Relaxed point defects in Ta2Ge (Pnma)

Each is one defect in a periodic cell, named by the atoms that it adds and removes. Nearby atoms may have rearranged, and its site needn't be the most stable one. Unless it was free, the lattice is the bulk crystal's, which may come from another functional.

One interstitial He atom (Ge16HeTa32), relaxed in r2SCAN with the lattice free:
49
Lattice="6.8082 7.0328 0.0058 -6.8083 7.0328 -0.0054 -6.8014 0.0002 8.5314" pbc="T T T"
Ta 2.456 6.151 0.541
Ta -4.297 6.151 0.59
Ta -4.347 9.656 0.551
Ta 2.461 9.678 0.556
Ge -1.692 2.609 1.201
Ge -1.663 6.151 1.184
Ge -1.692 9.692 1.201
Ge -1.783 13.184 1.338
Ta 0.317 4.376 1.44
Ta 0.317 7.925 1.44
Ta -6.489 7.927 1.632
Ta 0.319 11.407 1.638
Ta -3.075 4.391 2.803
Ta -3.075 7.91 2.803
Ta -3.106 0.883 2.88
Ta -3.106 11.419 2.88
Ge 1.707 6.151 3.044
Ge -5.058 6.151 3.117
Ge -5.069 9.67 3.078
Ge 1.739 9.664 3.083
Ta -0.928 2.609 3.715
Ta -0.941 6.151 3.672
Ta -0.928 9.692 3.715
Ta -7.729 6.151 3.784
Ta -5.835 4.381 4.842
Ta -5.835 7.921 4.842
Ta 0.966 7.913 4.79
Ta -5.842 11.421 4.784
Ge -1.734 4.359 5.414
Ge -1.733 7.942 5.415
Ge -8.488 4.38 5.496
Ge -8.488 7.922 5.496
Ta -3.706 2.626 5.733
Ta -10.47 6.151 5.68
Ta -3.692 6.151 5.736
Ta -3.706 9.676 5.733
Ta -0.245 6.15 6.668
Ta -7.088 2.604 7.075
Ta -7.085 6.151 7.103
Ta -7.088 9.698 7.075
Ge -5.077 0.854 7.325
Ge -5.088 4.382 7.344
Ge -5.088 7.92 7.344
Ge -5.077 11.448 7.325
Ta -9.236 4.38 7.997
Ta -2.417 4.43 7.985
Ta -9.236 7.922 7.998
Ta -2.417 7.872 7.985
He -6.86 13.185 8.389

One interstitial Ni atom (Ge24NiTa48), relaxed in r2SCAN with the lattice free:
73
Lattice="6.7767 0 8.5057 -6.7985 10.5955 0.0177 -13.6404 21.1911 17.082" pbc="T T T"
Ge -1.701 2.677 1.226
Ta 0.284 0.918 1.368
Ta -3.066 7.86 2.576
Ge -5.249 9.71 2.866
Ta -7.729 13.231 3.74
Ni -3.385 9.71 4.128
Ta 0.935 4.403 4.787
Ta -5.803 11.413 4.837
Ge -1.772 8.002 5.435
Ge -8.535 15.022 5.44
Ta -10.524 16.787 5.788
Ta -3.805 9.71 6.314
Ta -0.333 6.173 7.036
Ta -7.156 13.278 7.041
Ge 1.662 4.417 7.3
Ge -5.231 11.555 7.45
Ta -2.463 7.9 8.021
Ta -2.463 11.52 8.021
Ta -9.272 15.031 7.97
Ta 2.43 6.159 9.03
Ta -4.368 9.71 9.131
Ta -4.364 13.295 9.107
Ge -1.718 9.71 9.745
Ge -8.458 13.292 9.68
Ge -8.521 16.743 9.767
Ta 0.263 7.906 9.892
Ta -6.503 11.488 10.01
Ta -6.489 15.027 10.007
Ta 3.671 4.422 11.325
Ta -3.099 11.496 11.357
Ta -9.897 18.519 11.374
Ge 1.689 6.209 11.583
Ge -5.116 13.244 11.611
Ge -11.873 20.305 11.633
Ta -0.979 9.71 12.258
Ta -7.751 16.784 12.264
Ta -14.592 23.819 12.256
Ta 0.974 8.007 13.342
Ta -5.885 15.017 13.328
Ta -12.701 22.069 13.343
Ge -1.728 11.48 13.979
Ge -8.527 18.535 13.996
Ge -15.356 25.588 13.981
Ta -3.741 13.252 14.218
Ta -10.544 20.305 14.251
Ta -17.338 27.359 14.253
Ta -7.178 16.737 15.565
Ta -7.166 20.305 15.61
Ta -13.952 23.842 15.595
Ge -5.158 15.003 15.841
Ge -11.951 22.09 15.839
Ge -5.253 18.46 15.973
Ta -9.296 18.507 16.484
Ta -9.296 22.104 16.484
Ta -16.092 25.58 16.511
Ta -11.185 20.305 17.524
Ta -4.386 16.72 17.63
Ta -11.188 23.856 17.588
Ge -8.501 20.305 18.168
Ge -15.278 27.319 18.221
Ta -6.525 18.527 18.533
Ta -13.31 25.584 18.548
Ta -9.908 22.155 19.641
Ta -3.15 14.998 19.866
Ge -5.138 16.771 20.134
Ge -11.929 23.806 20.142
Ta -7.732 20.305 20.678
Ta -14.614 27.387 20.779
Ta -5.924 18.542 21.848
Ge -8.614 22.013 22.499
Ta -10.567 23.824 22.834
Ta -13.975 30.901 24.173
Ge -11.972 29.116 24.363

One interstitial B atom (BGe24Ta48), relaxed in r2SCAN with the lattice free:
73
Lattice="-6.7316 0 8.5004 -6.7662 10.5972 -0.0283 -13.6017 21.1945 -17.1139" pbc="T T T"
Ta -17.931 27.363 -16.632
Ta -16.68 25.621 -14.279
Ge -18.666 27.392 -14.091
Ta -14.534 20.309 -13.392
Ta -12.479 18.654 -12.339
Ta -19.394 25.612 -12.348
Ge -15.206 22.074 -11.657
Ge -21.972 29.141 -11.685
Ta -17.242 23.838 -11.462
Ta -24.016 30.906 -11.489
Ta -20.618 23.871 -10.064
Ta -20.628 27.356 -10.098
Ta -13.835 20.309 -10.044
Ge -18.634 22.103 -9.875
Ge -18.628 25.606 -9.841
Ge -11.905 18.493 -9.735
Ta -15.985 18.517 -9.179
Ta -15.985 22.1 -9.179
Ta -17.869 20.309 -8.22
Ta -17.897 23.851 -8.103
Ta -11.138 16.732 -8.019
Ge -15.229 20.309 -7.454
Ge -15.24 16.765 -7.404
Ge -22.05 23.892 -7.368
Ta -20.075 22.138 -7.303
Ta -13.257 15.006 -7.127
Ta -13.269 18.53 -7.144
Ta -16.711 18.567 -5.957
Ta -9.945 11.454 -5.928
Ge -18.84 20.309 -5.886
Ta -9.879 14.996 -5.722
Ge -11.865 13.226 -5.534
Ge -11.874 16.781 -5.517
Ta -14.534 16.812 -4.871
Ta -21.236 23.825 -4.895
Ta -7.896 9.711 -4.818
B -17.311 20.309 -4.541
Ta -5.854 7.964 -3.771
Ta -12.593 15.005 -3.791
Ta -19.211 21.964 -3.838
Ge -15.228 15.006 -3.145
Ge -8.429 11.514 -3.002
Ge -15.195 18.507 -3.03
Ta -10.434 13.255 -2.812
Ta -17.201 16.766 -2.841
Ta -10.358 9.711 -2.399
Ta -7.055 9.711 -1.453
Ta -13.828 13.262 -1.541
Ta -13.817 16.746 -1.508
Ge -5.067 7.917 -1.289
Ge -11.827 15.012 -1.285
Ge -11.87 11.527 -1.206
Ta -15.953 15.007 -0.617
Ta -9.184 7.88 -0.5
Ta -9.184 11.543 -0.5
Ta -11.083 9.711 0.525
Ta -11.104 13.288 0.509
Ge -15.205 13.255 1.125
Ge -8.483 6.128 1.218
Ge -8.458 9.711 1.188
Ta -6.508 7.882 1.283
Ta -6.456 4.417 1.43
Ta -13.234 11.49 1.385
Ta -3.065 0.88 2.842
Ta -9.831 7.946 2.814
Ge -5.073 2.642 3.04
Ge -11.885 9.711 2.986
Ta -7.669 6.195 3.69
Ta -14.499 13.208 3.658
Ta -12.586 11.459 4.729
Ge -8.427 4.417 5.412
Ta -10.406 6.182 5.624
Ta -9.152 4.416 7.94

One interstitial O atom (Ge24OTa48), relaxed in r2SCAN with the lattice free:
73
Lattice="6.8197 0 8.4679 -6.844 10.518 0.0198 -13.7364 21.0359 17.0148" pbc="T T T"
Ta 0.269 0.86 1.421
Ta -3.145 7.902 2.799
Ge -5.135 9.666 3.071
Ta -7.823 13.164 3.727
Ta 0.941 4.384 4.761
Ta -5.905 11.422 4.802
Ge -1.783 7.902 5.382
Ge -8.584 14.918 5.471
Ta -3.763 9.653 5.714
Ta -10.607 16.669 5.734
Ta -0.282 6.161 6.985
Ta -7.17 13.185 7.09
Ge 1.694 4.413 7.265
Ge -5.16 11.426 7.297
Ta -2.563 7.902 7.946
Ta -2.489 11.376 7.961
Ta -9.333 14.945 7.981
O -0.499 7.902 8.107
Ta 2.428 6.183 9.008
Ta -4.454 9.66 9.034
Ta -4.411 13.175 9.034
Ge 5.09 2.632 9.673
Ge -8.598 13.172 9.713
Ge -1.866 9.694 9.808
Ge -8.71 16.628 9.828
Ta -6.582 11.421 9.924
Ta -6.599 14.944 9.928
Ta 0.268 7.902 10.037
Ta 3.687 4.393 11.275
Ta -3.189 11.435 11.341
Ta -10.031 18.42 11.386
Ge 1.685 6.137 11.538
Ge -5.193 13.179 11.522
Ge -12.029 20.18 11.556
Ta -0.977 9.666 12.228
Ta -7.821 16.656 12.248
Ta -14.691 23.676 12.234
Ta 0.908 7.902 13.28
Ta -5.929 14.9 13.289
Ta -12.771 21.938 13.288
Ge -1.736 11.432 13.952
Ge -8.583 18.42 13.966
Ge -15.424 25.407 13.991
Ta -10.565 20.204 14.113
Ta -17.409 27.153 14.133
Ta -3.768 13.164 14.178
Ta -7.202 16.645 15.575
Ta -7.202 20.194 15.575
Ta -14.038 23.654 15.597
Ge -18.662 28.938 15.685
Ge -5.184 14.896 15.785
Ge -5.228 18.42 15.795
Ge -12.018 21.908 15.792
Ta -9.3 18.42 16.472
Ta -9.371 21.931 16.459
Ta -16.215 25.427 16.479
Ta -4.478 16.662 17.522
Ta -11.284 20.139 17.535
Ta -11.279 23.664 17.542
Ge -8.623 20.186 18.207
Ge -15.467 27.171 18.227
Ta -6.616 18.42 18.434
Ta -13.45 25.418 18.431
Ta -3.213 14.886 19.829
Ta -10.025 21.929 19.802
Ge -5.209 16.659 20.024
Ge -12.062 23.66 20.029
Ta -7.864 20.192 20.691
Ta -14.708 27.166 20.71
Ta -5.981 18.42 21.748
Ge -8.632 21.922 22.447
Ta -10.636 23.676 22.686
Ta -14.018 30.678 23.999

One interstitial F atom (FGe24Ta48), relaxed in r2SCAN with the lattice free:
73
Lattice="-6.8251 0 8.4877 -6.8361 10.5328 -0.009 -13.6944 21.0657 -17.0114" pbc="T T T"
Ta -18.071 27.196 -16.496
Ge -15.43 23.715 -15.805
Ta -16.817 25.47 -14.201
Ge -18.845 27.219 -13.984
Ta -14.698 20.185 -13.3
Ta -12.718 18.471 -12.232
Ta -19.586 25.46 -12.24
Ge -15.394 21.953 -11.565
Ge -22.23 28.951 -11.574
Ta -17.413 23.71 -11.355
Ta -24.239 30.718 -11.343
Ta -13.997 20.185 -9.972
Ta -20.813 23.713 -9.958
Ta -20.846 27.192 -9.988
Ge -12.024 18.402 -9.679
Ge -18.809 21.951 -9.739
Ge -18.81 25.463 -9.748
Ta -16.153 18.413 -9.079
Ta -16.153 21.958 -9.079
Ta -11.232 16.65 -7.967
Ta -18.039 20.185 -8.021
Ta -18.06 23.708 -7.999
Ge -15.362 16.65 -7.353
Ge -15.368 20.185 -7.362
Ta -20.273 21.972 -7.173
Ta -13.381 14.914 -7.076
Ta -13.367 18.432 -7.064
Ta -9.983 11.49 -5.879
Ta -16.819 18.348 -5.888
Ta -9.97 14.9 -5.695
Ge -19.003 20.185 -5.633
Ge -11.998 13.152 -5.478
Ge -11.979 16.662 -5.469
Ta -7.736 9.652 -4.825
Ta -14.657 16.702 -4.821
Ta -21.474 23.702 -4.824
F -16.702 20.185 -4.633
Ta -5.868 7.899 -3.727
Ta -12.739 14.91 -3.735
Ta -19.543 21.9 -3.745
Ge -15.4 14.934 -3.086
Ge -8.47 11.426 -2.973
Ge -15.307 18.411 -2.982
Ta -10.557 13.128 -2.836
Ta -17.394 16.71 -2.845
Ta -17.4 20.185 -2.524
Ta -13.999 13.179 -1.482
Ta -13.966 16.658 -1.452
Ta -7.118 9.652 -1.376
Ge -5.125 7.886 -1.225
Ge -12.013 11.436 -1.182
Ge -11.963 14.908 -1.243
Ta -16.143 14.929 -0.58
Ta -9.33 7.888 -0.519
Ta -9.33 11.417 -0.519
Ta -11.221 13.188 0.529
Ta -11.221 9.652 0.555
Ge -15.351 13.187 1.144
Ge -8.571 6.123 1.198
Ge -8.571 9.652 1.204
Ta -6.589 7.866 1.341
Ta -6.534 4.391 1.429
Ta -13.356 11.406 1.432
Ta -3.116 0.893 2.826
Ta -9.952 7.879 2.817
Ge -5.132 2.643 3.037
Ge -11.928 9.652 3.039
Ta -7.791 6.136 3.691
Ta -14.646 13.135 3.676
Ta -12.693 11.406 4.761
Ge -8.553 4.371 5.42
Ta -10.555 6.128 5.647
Ta -9.296 4.376 7.926

One interstitial C atom (CGe24Ta48), relaxed in r2SCAN with the lattice free:
73
Lattice="-6.7897 0 8.4421 -6.792 10.6591 -0.0017 -13.5884 21.3183 -16.8909" pbc="T T T"
Ta -17.942 27.55 -16.386
Ta -16.691 25.793 -14.092
Ge -18.685 27.558 -13.887
Ta -14.541 20.439 -13.199
Ta -12.64 18.665 -12.157
Ta -19.431 25.779 -12.161
Ge -15.299 22.217 -11.488
Ge -22.091 29.321 -11.489
Ta -17.282 23.995 -11.259
Ta -24.083 31.099 -11.26
Ta -13.897 20.439 -9.893
Ta -20.648 24.011 -9.909
Ta -20.69 27.527 -9.896
Ge -18.69 22.206 -9.666
Ge -18.678 25.766 -9.668
Ge -11.937 18.62 -9.632
Ta -16.036 18.669 -8.991
Ta -16.036 22.21 -8.991
Ta -11.159 16.841 -7.914
Ta -17.93 20.439 -7.945
Ta -17.94 23.988 -7.942
Ge -8.493 13.324 -7.268
Ge -15.285 16.896 -7.27
Ge -15.271 20.439 -7.272
Ge -22.069 24.074 -7.208
Ta -20.106 22.224 -7.073
Ta -13.273 15.131 -7.014
Ta -13.285 18.658 -7.02
Ta -9.9 11.549 -5.682
Ta -16.692 18.67 -5.684
Ta -9.896 15.086 -5.646
Ge -18.7 20.439 -5.46
Ge -11.89 13.321 -5.442
Ge -11.862 16.886 -5.412
Ta -7.749 9.78 -4.766
Ta -14.517 16.875 -4.787
Ta -21.322 23.99 -4.752
Ta -5.833 8.016 -3.719
Ta -12.636 15.1 -3.715
Ta -19.43 22.214 -3.715
Ge -8.489 11.6 -3.092
Ge -15.294 15.116 -3.054
Ge -15.281 18.62 -3.094
Ta -10.498 13.334 -2.814
Ta -17.29 16.886 -2.816
Ta -17.274 20.44 -2.812
Ta -13.896 13.352 -1.451
Ta -13.853 16.868 -1.464
Ta -7.131 9.78 -1.395
Ge -11.934 11.599 -1.189
Ge -11.884 15.113 -1.222
C -9.326 9.78 -0.99
Ta -9.219 7.793 -0.545
Ta -9.219 11.768 -0.545
Ta -16.034 15.098 -0.547
Ta -11.082 9.78 0.463
Ta -11.156 13.379 0.53
Ge -8.483 6.145 1.24
Ge -8.474 9.78 1.191
Ta -6.478 4.43 1.431
Ta -6.519 7.996 1.374
Ta -13.283 11.562 1.424
Ta -3.09 0.898 2.723
Ta -9.882 8.004 2.721
Ge -5.068 2.674 3.033
Ge -11.878 9.78 2.972
Ta -7.736 6.23 3.695
Ta -14.515 13.344 3.657
Ta -12.622 11.544 4.723
Ge -8.5 4.445 5.391
Ta -10.486 6.225 5.63
Ge -11.894 8.014 7.223
Ta -9.239 4.463 7.898
